Relaxed structures: Pna21 CdP2(110) on P63/mmc WSe2(0001)

2 cells of CdP2(110) on 12 of WSe2(0001), with [001] along [1-210]; the film is strained by +1.2% and −4.3% in the plane and +1.6% along its normal. The learned potential PET-MAD placed the film on the substrate, for up to three pairs of terminations. DFT then relaxed up to 6 Å on each side of the interface, with the rest of the substrate held and the rest of the film rigid, and the same atoms of each slab alone.

The interface (32 Cd, 64 P, 96 Se and 48 W atoms), relaxed in r2SCAN+rVV10:
240
Lattice="-4.949 -8.5719 0 9.8979 -5.7146 0 0 0 57.6" pbc="T T F"
Se 1.656 -10.484 7.21
Se 4.955 -10.484 7.21
Se -3.293 -7.626 7.21
Se 0.006 -7.626 7.21
Se 3.306 -7.626 7.21
Se 6.605 -7.626 7.21
Se -1.643 -4.769 7.21
Se 1.656 -4.769 7.21
Se 4.955 -4.769 7.21
Se 8.255 -4.769 7.21
Se 0.006 -1.912 7.21
Se 3.306 -1.912 7.21
W 4.953 -12.388 8.874
W 0.004 -9.531 8.874
W 3.303 -9.531 8.874
W 6.602 -9.531 8.874
W -1.646 -6.674 8.874
W 1.653 -6.674 8.874
W 4.953 -6.674 8.874
W 8.252 -6.674 8.874
W 0.004 -3.817 8.874
W 3.303 -3.817 8.874
W 6.602 -3.817 8.874
W 1.653 -0.959 8.874
Se 1.653 -10.484 10.534
Se 4.953 -10.484 10.534
Se -3.296 -7.627 10.534
Se 0.004 -7.627 10.534
Se 3.303 -7.627 10.534
Se 6.603 -7.627 10.534
Se -1.646 -4.769 10.534
Se 1.653 -4.769 10.534
Se 4.953 -4.769 10.534
Se 8.252 -4.769 10.534
Se 0.004 -1.912 10.534
Se 3.303 -1.912 10.534
Se 4.949 -12.382 13.85
Se 0 -9.524 13.85
Se 3.299 -9.524 13.85
Se 6.599 -9.524 13.85
Se -1.65 -6.667 13.85
Se 1.65 -6.667 13.85
Se 4.949 -6.667 13.85
Se 8.248 -6.667 13.85
Se 0 -3.81 13.85
Se 3.299 -3.81 13.85
Se 6.599 -3.81 13.85
Se 1.65 -0.952 13.85
W 1.65 -10.477 15.517
W 4.949 -10.477 15.517
W -3.299 -7.619 15.517
W 0 -7.619 15.517
W 3.299 -7.619 15.517
W 6.599 -7.619 15.517
W -1.65 -4.762 15.517
W 1.65 -4.762 15.517
W 4.949 -4.762 15.517
W 8.248 -4.762 15.517
W 0 -1.905 15.517
W 3.299 -1.905 15.517
Se 4.949 -12.382 17.183
Se 0 -9.524 17.183
Se 3.299 -9.524 17.183
Se 6.599 -9.524 17.183
Se -1.65 -6.667 17.183
Se 1.65 -6.667 17.183
Se 4.949 -6.667 17.183
Se 8.248 -6.667 17.183
Se 0 -3.81 17.183
Se 3.299 -3.81 17.183
Se 6.599 -3.81 17.183
Se 1.65 -0.952 17.183
Se 1.65 -10.477 20.392
Se 4.949 -10.477 20.392
Se -3.299 -7.619 20.392
Se 0 -7.619 20.392
Se 3.299 -7.619 20.392
Se 6.599 -7.619 20.392
Se -1.65 -4.762 20.392
Se 1.65 -4.762 20.392
Se 4.949 -4.762 20.392
Se 8.248 -4.762 20.392
Se 0 -1.905 20.392
Se 3.299 -1.905 20.392
W 4.949 -12.382 22.058
W 0 -9.524 22.058
W 3.299 -9.524 22.058
W 6.599 -9.524 22.058
W -1.65 -6.667 22.058
W 1.65 -6.667 22.058
W 4.949 -6.667 22.058
W 8.248 -6.667 22.058
W 0 -3.81 22.058
W 3.299 -3.81 22.058
W 6.599 -3.81 22.058
W 1.65 -0.952 22.058
Se 1.65 -10.477 23.725
Se 4.949 -10.477 23.725
Se -3.299 -7.619 23.725
Se 0 -7.619 23.725
Se 3.299 -7.619 23.725
Se 6.599 -7.619 23.725
Se -1.65 -4.762 23.725
Se 1.65 -4.762 23.725
Se 4.949 -4.762 23.725
Se 8.248 -4.762 23.725
Se 0 -1.905 23.725
Se 3.299 -1.905 23.725
Se 4.874 -12.35 26.995
Se -0.066 -9.49 27.001
Se 3.233 -9.485 26.981
Se 6.534 -9.487 26.979
Se -1.705 -6.644 26.973
Se 1.585 -6.631 27.005
Se 4.887 -6.637 26.988
Se 8.19 -6.634 27.002
Se -0.048 -3.771 26.992
Se 3.234 -3.777 26.996
Se 6.539 -3.778 26.988
Se 1.586 -0.93 26.992
W 4.878 -10.431 28.648
W -3.357 -7.592 28.64
W -1.708 -4.735 28.631
W 1.594 -10.442 28.654
W -0.069 -7.582 28.668
W 3.238 -7.59 28.659
W 6.538 -7.586 28.656
W 1.59 -4.728 28.672
W 4.888 -4.729 28.651
W 8.171 -4.733 28.669
W -0.06 -1.872 28.672
W 3.233 -1.875 28.666
Se 4.894 -12.345 30.301
Se -3.36 -9.48 30.335
Se -0.06 -9.496 30.327
Se 3.237 -9.488 30.327
Se 6.551 -9.503 30.3
Se -1.729 -6.624 30.302
Se 1.589 -6.636 30.344
Se 4.887 -6.634 30.315
Se 8.181 -6.642 30.345
Se -0.076 -3.787 30.325
Se 3.249 -3.78 30.332
Se 6.521 -3.766 30.322
Cd 4.907 -12.933 33.206
Cd 7.331 -8.509 33.196
P 1.427 -3.08 33.342
P 4.897 -8.267 33.438
P -0.933 -7.397 33.421
P 2.48 -12.749 33.514
P 2.217 -10.552 33.62
P 4.677 -6.077 33.696
Cd -0.178 -9.851 33.805
Cd 2.255 -5.49 33.835
P -2.863 -7.456 34.391
P -0.457 -3.153 34.392
P 0.286 -6.55 35.042
P 2.73 -2.297 34.956
P 4.893 -9.241 35.41
P 7.393 -4.998 35.528
P 2.789 -9.856 35.602
P 5.263 -5.545 35.71
P -3.159 -9.117 35.802
P -0.723 -4.809 35.817
Cd 6.646 -11.053 35.874
Cd 9.159 -6.775 35.9
Cd 1.317 -8.068 36.799
Cd 3.76 -3.746 36.793
Cd 2.812 -11.767 37.322
Cd 5.276 -7.534 37.32
Cd -2.568 -8.643 38.274
P -3.356 -6.194 38.338
Cd -0.093 -4.357 38.274
P -0.881 -1.908 38.338
P 0.497 -11.276 38.421
P 2.971 -6.99 38.421
P -0.119 -9.183 38.622
P 2.355 -4.897 38.622
P 4.564 -11.89 39.173
P 7.038 -7.604 39.173
P -1.991 -5.246 39.778
P 0.483 -0.96 39.778
P 2.7 -7.952 40.328
P 5.174 -3.666 40.328
P 0.567 -8.463 40.53
P 3.041 -4.177 40.53
P 4.421 -13.537 40.614
P 6.896 -9.251 40.614
Cd 4.384 -9.813 40.676
Cd 6.859 -5.527 40.676
Cd -1.006 -6.697 41.61
Cd 1.469 -2.411 41.61
Cd 0.552 -10.457 42.157
Cd 3.027 -6.171 42.157
Cd 5.066 -13.05 43.092
Cd 7.54 -8.764 43.092
P 4.278 -10.601 43.157
P -1.768 -9.969 43.24
P 6.752 -6.315 43.157
P 0.707 -5.683 43.24
P -2.383 -7.876 43.44
P 0.091 -3.59 43.44
P 2.299 -10.583 43.991
P 4.774 -6.297 43.991
P 5.643 -9.653 44.596
P 8.117 -5.367 44.596
P 0.435 -6.645 45.146
P 2.91 -2.359 45.146
P -1.698 -7.155 45.348
P 0.777 -2.87 45.348
P 2.157 -12.229 45.432
P 4.632 -7.943 45.432
Cd 2.12 -8.506 45.495
Cd 4.595 -4.22 45.495
Cd 6.593 -11.133 46.446
Cd 9.068 -6.848 46.446
Cd -1.778 -9.136 46.974
Cd 0.696 -4.85 46.974
Cd 2.855 -11.673 47.847
Cd 5.33 -7.387 47.847
P 2.009 -9.237 47.948
P 4.483 -4.952 47.948
P -4.082 -8.743 48.118
P -1.607 -4.457 48.118
P 5.272 -12.34 48.318
P 7.746 -8.054 48.318
P 0.019 -9.287 48.765
P 2.493 -5.001 48.765
P 3.303 -8.138 49.342
P 5.778 -3.852 49.342
Cd -0.076 -7.015 49.883
Cd 2.399 -2.729 49.883
P -1.821 -5.262 50.107
P 0.653 -0.976 50.107
P 6.049 -11.865 50.326
P 8.524 -7.579 50.326
P -0.046 -10.769 50.407
Cd 4.655 -9.874 50.358
P 2.429 -6.483 50.407
Cd 7.13 -5.588 50.358

The strained slab of Pna21 CdP2(110) alone (32 Cd and 64 P atoms), relaxed in r2SCAN+rVV10:
96
Lattice="-4.949 -8.5719 0 9.8979 -5.7146 0 0 0 30.24" pbc="T T F"
P -1.019 -7.335 6.58
P 1.455 -3.049 6.58
Cd 4.825 -12.812 6.662
P 2.407 -12.61 6.669
Cd 7.3 -8.527 6.662
P 4.881 -8.325 6.668
P 2.175 -10.417 6.872
P 4.65 -6.132 6.872
Cd -0.215 -9.748 7.123
Cd 2.26 -5.462 7.123
P -2.888 -7.409 7.656
P -0.413 -3.123 7.656
P 0.24 -6.541 8.225
P 2.715 -2.255 8.225
P 4.868 -9.229 8.676
P 7.343 -4.944 8.677
P 2.754 -9.818 8.876
P 5.228 -5.532 8.877
Cd 6.65 -11.008 9.143
P -3.189 -9.079 9.055
Cd 9.125 -6.722 9.143
P -0.715 -4.794 9.055
Cd 1.271 -8.023 10.03
Cd 3.745 -3.737 10.03
Cd 2.774 -11.767 10.546
Cd 5.249 -7.481 10.546
Cd -2.601 -8.613 11.511
Cd -0.126 -4.327 11.511
P -3.389 -6.164 11.576
P -0.915 -1.878 11.576
P 0.463 -11.246 11.659
P 2.938 -6.96 11.659
P -0.152 -9.153 11.859
P 2.322 -4.867 11.859
P 4.531 -11.86 12.41
P 7.005 -7.575 12.41
P -2.024 -5.216 13.015
P 0.45 -0.93 13.015
P 2.667 -7.923 13.565
P 5.141 -3.637 13.565
P 0.534 -8.433 13.767
P 3.008 -4.147 13.767
P 4.388 -13.507 13.852
Cd 4.351 -9.783 13.914
P 6.863 -9.221 13.852
Cd 6.826 -5.497 13.914
Cd -1.039 -6.667 14.847
Cd 1.436 -2.381 14.847
Cd 0.519 -10.427 15.394
Cd 2.994 -6.141 15.394
Cd 5.033 -13.02 16.329
Cd 7.507 -8.734 16.329
P 4.245 -10.571 16.394
P 6.719 -6.285 16.394
P -1.801 -9.939 16.477
P 0.674 -5.653 16.477
P -2.416 -7.846 16.677
P 0.058 -3.56 16.677
P 2.266 -10.553 17.228
P 4.741 -6.267 17.228
P 5.609 -9.623 17.833
P 8.084 -5.337 17.833
P 0.402 -6.615 18.383
P 2.877 -2.329 18.383
P -1.731 -7.126 18.585
P 0.744 -2.84 18.585
P 2.124 -12.2 18.67
Cd 2.087 -8.476 18.732
P 4.598 -7.914 18.67
Cd 4.561 -4.19 18.732
Cd 6.56 -11.104 19.684
Cd 9.034 -6.818 19.684
Cd -1.811 -9.106 20.211
Cd 0.663 -4.821 20.211
Cd 2.822 -11.643 21.084
Cd 5.297 -7.357 21.084
P 1.975 -9.208 21.185
P 4.45 -4.922 21.185
P -4.115 -8.713 21.356
P -1.64 -4.427 21.356
P 5.239 -12.31 21.556
P 7.713 -8.024 21.556
P -0.014 -9.257 22.002
P 2.46 -4.971 22.002
P 3.27 -8.108 22.579
P 5.745 -3.823 22.579
Cd -0.109 -6.985 23.12
Cd 2.366 -2.699 23.12
P -1.854 -5.233 23.345
P 0.62 -0.947 23.345
P 6.016 -11.835 23.563
P -0.079 -10.739 23.645
Cd 4.622 -9.845 23.595
P 8.491 -7.549 23.563
P 2.396 -6.453 23.645
Cd 7.097 -5.559 23.595
